Relaxed crystal structures

Ti2Os (I4/mmm), relaxed in r2SCAN:
{"group": "I4/mmm", "cell": {"a": 3.095, "c": 9.601}, "sites": [["Os", "2a", 0, 0, 0], ["Ti", "4e", 0, 0, 0.3438]]}

Nb2Os (I4/mmm), relaxed in r2SCAN:
{"group": "I4/mmm", "cell": {"a": 3.208, "c": 9.719}, "sites": [["Os", "2a", 0, 0, 0], ["Nb", "4e", 0, 0, 0.3366]]}

Mo2Os (Cmcm), relaxed in r2SCAN:
{"group": "Cmcm", "cell": {"a": 8.929, "b": 4.639, "c": 4.424}, "sites": [["Os", "4c", 0, 0.3023, 0.25], ["Mo", "8g", 0.333, 0.2765, 0.25]]}

Tc2Os (P63/mmc), relaxed in r2SCAN:
{"group": "P6_3/mmc", "cell": {"a": 2.737, "c": 13.061}, "sites": [["Os", "2c", "1/3", "2/3", 0.25], ["Tc", "4f", "1/3", "2/3", 0.5838]]}

Zr2Os (I4/mcm), relaxed in r2SCAN:
{"group": "I4/mcm", "cell": {"a": 6.419, "c": 5.978}, "sites": [["Os", "4a", 0, 0, 0.25], ["Zr", "8h", 0.1804, 0.6804, 0]]}

OsBe2 (I4/mmm), relaxed in r2SCAN:
{"group": "I4/mmm", "cell": {"a": 2.878, "c": 7.364}, "sites": [["Os", "2a", 0, 0, 0], ["Be", "4e", 0, 0, 0.3383]]}

OsBe2 (Fd-3m), relaxed in PBEsol:
{"group": "Fd-3m", "origin": 2, "cell": {"a": 6.104}, "sites": [["Os", "8a", 0.125, 0.125, 0.125], ["Be", "16d", 0.5, 0.5, 0.5]]}

Ti2Os (P-3m1), relaxed in r2SCAN:
{"group": "P-3m1", "cell": {"a": 4.412, "c": 5.441}, "sites": [["Os", "2d", "1/3", "2/3", 0.1738], ["Ti", "1a", 0, 0, 0], ["Ti", "1b", 0, 0, 0.5], ["Ti", "2d", "1/3", "2/3", 0.6759]]}

Zr2Os (P-3m1), relaxed in r2SCAN:
{"group": "P-3m1", "cell": {"a": 4.728, "c": 5.868}, "sites": [["Os", "2d", "1/3", "2/3", 0.1738], ["Zr", "1a", 0, 0, 0], ["Zr", "1b", 0, 0, 0.5], ["Zr", "2d", "1/3", "2/3", 0.6841]]}

Ti2Os (Cmcm), relaxed in PBEsol:
{"group": "Cmcm", "cell": {"a": 3.076, "b": 13.258, "c": 4.399}, "sites": [["Os", "4c", 0, 0.082, 0.25], ["Ti", "4c", 0, 0.4198, 0.25], ["Ti", "4c", 0, 0.7387, 0.25]]}

OsB2 (P63/mmc), relaxed in PBEsol:
{"group": "P6_3/mmc", "cell": {"a": 2.915, "c": 7.293}, "sites": [["Os", "2c", "1/3", "2/3", 0.25], ["B", "4f", "1/3", "2/3", 0.5529]]}
